Relaxed structures: Pnma Ca2GeO4(010) on P63mc ZnO(11-20)

1 cell of Ca2GeO4(010) on 2 of ZnO(11-20), with [001] along [0001]; the film is strained by −0.7% and −1.4% in the plane and +1.0% along its normal. The learned potential PET-MAD placed the film on the substrate, for up to three pairs of terminations. DFT then relaxed up to 6 Å on each side of the interface, with the rest of the substrate held and the rest of the film rigid, and the same atoms of each slab alone.

The interface (24 Ca, 12 Ge, 104 O and 56 Zn atoms), relaxed in r2SCAN+rVV10:
196
Lattice="5.2019 0 0 0 11.1961 0 0 0 56" pbc="T T F"
O 3.242 0.98 7.027
O 0.642 4.628 7.03
O 3.242 6.578 7.027
O 0.642 10.227 7.03
Zn 5.065 0.711 7.273
Zn 2.465 4.895 7.276
Zn 5.065 6.309 7.273
Zn 2.465 10.493 7.276
O 0.631 1.843 8.649
Zn 2.601 1.911 8.598
Zn 0 3.692 8.597
O 3.232 3.761 8.648
O 0.631 7.442 8.649
Zn 2.601 7.509 8.598
Zn 0 9.29 8.597
O 3.232 9.359 8.648
O 3.218 0.95 10.245
O 0.618 4.651 10.246
O 3.218 6.548 10.245
O 0.618 10.249 10.246
Zn 5.193 0.916 10.279
Zn 2.592 4.683 10.281
Zn 5.193 6.514 10.279
Zn 2.592 10.281 10.281
O 0.627 1.866 11.868
Zn 2.603 1.866 11.868
Zn 0.002 3.732 11.868
O 3.228 3.732 11.868
O 0.627 7.464 11.868
Zn 2.603 7.464 11.868
Zn 0.002 9.33 11.868
O 3.228 9.33 11.868
Zn 0.002 0.933 13.484
O 3.228 0.933 13.484
O 0.627 4.665 13.484
Zn 2.603 4.665 13.484
Zn 0.002 6.531 13.484
O 3.228 6.531 13.484
O 0.627 10.263 13.484
Zn 2.603 10.263 13.484
O 0.627 1.866 15.1
Zn 2.603 1.866 15.1
Zn 0.002 3.732 15.1
O 3.228 3.732 15.1
O 0.627 7.464 15.1
Zn 2.603 7.464 15.1
Zn 0.002 9.33 15.1
O 3.228 9.33 15.1
Zn 0.002 0.933 16.716
O 3.228 0.933 16.716
O 0.627 4.665 16.716
Zn 2.603 4.665 16.716
Zn 0.002 6.531 16.716
O 3.228 6.531 16.716
O 0.627 10.263 16.716
Zn 2.603 10.263 16.716
O 0.627 1.866 18.332
Zn 2.603 1.866 18.332
Zn 0.002 3.732 18.332
O 3.228 3.732 18.332
O 0.627 7.464 18.332
Zn 2.603 7.464 18.332
Zn 0.002 9.33 18.332
O 3.228 9.33 18.332
Zn 0.002 0.933 19.948
O 3.228 0.933 19.948
O 0.627 4.665 19.948
Zn 2.603 4.665 19.948
Zn 0.002 6.531 19.948
O 3.228 6.531 19.948
O 0.627 10.263 19.948
Zn 2.603 10.263 19.948
O 0.627 1.866 21.564
Zn 2.603 1.866 21.564
Zn 0.002 3.732 21.564
O 3.228 3.732 21.564
O 0.627 7.464 21.564
Zn 2.603 7.464 21.564
Zn 0.002 9.33 21.564
O 3.228 9.33 21.564
Zn 5.193 6.461 23.078
O 0.628 10.293 23.134
O 3.214 0.959 23.239
Zn 5.192 0.956 23.18
O 0.636 4.638 23.175
Zn 2.606 4.584 23.245
O 3.226 6.476 23.157
Zn 2.597 10.29 23.2
O 0.624 7.551 24.574
O 0.662 1.905 24.721
Zn 2.581 7.475 24.664
Zn 5.166 9.402 24.747
Zn 0.008 3.723 24.822
Zn 2.617 1.871 24.931
O 3.227 3.757 24.918
O 3.177 9.349 24.891
Zn 5.06 6.536 26.024
O 0.619 4.819 26.32
O 0.609 10.429 26.259
Zn 0.065 1.109 26.459
O 3.103 6.533 26.456
Zn 2.531 10.453 26.485
O 3.312 1.002 26.597
Zn 2.56 4.541 26.642
Zn 2.051 7.943 27.233
O 0.242 7.888 27.399
O 0.968 2.242 27.639
Zn 4.837 9.707 27.819
Zn 0.111 3.836 28.01
O 2.955 9.269 28.218
O 3.375 3.861 28.309
Zn 2.673 1.935 28.353
Ca 4.141 6.859 28.77
O 0.224 10.906 29.153
O 0.5 5.309 29.308
O 2.949 0.898 30.128
Ge 4.707 0.747 30.366
O 0.497 7.847 30.403
Ca 1.795 9.847 30.387
O 0.138 2.37 30.493
Ge 1.221 6.242 30.622
O 2.955 6.311 30.606
Ca 4.083 4.184 30.669
O 0.167 11.165 31.829
O 0.415 5.576 32.033
Ca 1.659 1.8 32.066
Ca 4.225 7.48 32.182
O 3.038 3.642 32.544
O 2.734 9.293 32.473
O 3.086 1.26 33.866
O 0.394 2.803 33.858
Ge 3.858 2.86 33.902
Ca 1.57 4.933 33.932
O 2.74 6.898 33.867
O 0.248 8.461 33.885
Ge 1.988 8.51 33.883
Ca 4.312 10.564 33.862
O 3.106 3.653 35.292
O 2.746 9.253 35.291
Ca 1.626 1.806 35.587
Ca 4.227 7.405 35.588
O 0.505 5.556 35.883
O 0.144 11.154 35.884
Ge 4.583 0.706 37.296
O 2.84 0.766 37.298
O 0.141 2.315 37.296
Ca 4.174 4.265 37.297
Ge 1.269 6.302 37.295
O 3.012 6.359 37.297
O 0.511 7.912 37.296
Ca 1.676 9.865 37.297
O 0.504 5.556 38.707
O 0.146 11.155 38.707
Ca 1.626 1.807 39.006
Ca 4.226 7.404 39.005
O 3.106 3.655 39.306
O 2.748 9.253 39.304
O 3.112 1.298 40.715
O 0.412 2.852 40.715
Ge 3.871 2.908 40.716
Ca 1.577 4.946 40.714
O 2.742 6.896 40.716
O 0.239 8.446 40.713
Ge 1.983 8.506 40.715
Ca 4.277 10.542 40.714
O 3.106 3.653 42.129
O 2.746 9.253 42.127
Ca 1.626 1.806 42.424
Ca 4.227 7.405 42.425
O 0.505 5.556 42.72
O 0.144 11.154 42.721
Ge 4.602 0.75 44.1
O 2.865 0.799 44.127
O 0.14 2.371 44.092
Ca 4.182 4.308 44.09
O 2.986 6.345 44.143
Ca 1.651 9.813 44.13
Ge 1.244 6.307 44.159
O 0.437 7.88 44.192
O 0.237 0.029 45.473
O 0.562 5.449 45.556
Ca 1.662 1.933 45.743
Ca 4.128 7.249 46.037
O 2.712 9.116 46.029
O 3.238 3.79 46.213
Ca 4.159 10.405 47.15
O 3.286 1.26 47.275
O 0.11 8.536 47.397
Ca 1.733 4.957 47.549
Ge 1.821 8.674 47.549
Ge 3.963 2.876 47.554
O 0.509 2.748 47.659
O 2.483 7.048 47.771
O 2.14 10.161 48.515
Ca 1.874 1.266 48.929
O 3.056 3.33 48.973

The strained slab of Pnma Ca2GeO4(010) alone (24 Ca, 12 Ge and 48 O atoms), relaxed in r2SCAN+rVV10:
84
Lattice="5.2019 0 0 0 11.1961 0 0 0 33.6" pbc="T T F"
O 0.455 5.878 6.836
Ca 4.481 7.95 6.872
O 4.746 10.25 7.289
O 5.094 2.163 8.025
O 3.111 6.468 8.141
Ca 4.331 4.254 8.248
Ge 4.424 0.539 8.258
Ge 1.362 6.334 8.257
O 2.713 0.68 8.408
O 0.683 7.951 8.527
Ca 1.563 10.007 8.654
O 0.638 5.417 9.595
O 0.112 0.097 9.778
Ca 1.527 1.969 9.764
Ca 4.262 7.277 10.058
O 3.169 3.759 10.245
O 2.837 9.178 10.327
O 3.036 1.323 11.609
Ge 3.846 2.896 11.643
O 0.387 2.856 11.662
Ca 1.584 4.9 11.719
O 2.748 6.833 11.711
O 0.267 8.405 11.675
Ge 2.006 8.454 11.703
Ca 4.256 10.591 11.678
O 3.108 3.652 13.082
O 2.748 9.252 13.081
Ca 1.629 1.805 13.377
Ca 4.229 7.405 13.379
O 0.507 5.556 13.673
O 0.146 11.153 13.675
Ge 4.585 0.705 15.087
O 2.843 0.765 15.088
O 0.144 2.314 15.086
Ca 4.177 4.264 15.088
Ge 1.272 6.301 15.085
O 3.015 6.358 15.087
O 0.514 7.912 15.086
Ca 1.678 9.864 15.088
O 0.507 5.556 16.497
O 0.149 11.154 16.498
Ca 1.629 1.806 16.796
Ca 4.229 7.403 16.795
O 3.108 3.655 17.096
O 2.75 9.252 17.095
O 3.115 1.298 18.506
O 0.414 2.851 18.505
Ge 3.873 2.907 18.507
Ca 1.579 4.945 18.505
O 2.744 6.895 18.506
O 0.242 8.445 18.504
Ge 1.985 8.505 18.506
Ca 4.28 10.541 18.505
O 3.108 3.652 19.919
O 2.748 9.252 19.918
Ca 1.629 1.805 20.215
Ca 4.229 7.405 20.215
O 0.507 5.556 20.51
O 0.146 11.153 20.512
Ge 4.605 0.749 21.891
O 2.868 0.798 21.918
O 0.142 2.37 21.883
Ca 4.185 4.307 21.881
Ge 1.247 6.306 21.95
O 2.989 6.345 21.934
Ca 1.654 9.813 21.92
O 0.439 7.88 21.982
O 0.239 0.028 23.264
O 0.565 5.448 23.347
Ca 1.665 1.933 23.534
Ca 4.13 7.249 23.828
O 2.715 9.115 23.819
O 3.241 3.789 24.004
Ca 4.162 10.404 24.94
O 3.289 1.259 25.065
O 0.113 8.535 25.188
Ge 3.966 2.875 25.344
Ca 1.736 4.956 25.34
Ge 1.824 8.674 25.34
O 0.511 2.747 25.45
O 2.485 7.047 25.561
O 2.143 10.16 26.305
Ca 1.877 1.265 26.719
O 3.059 3.329 26.764
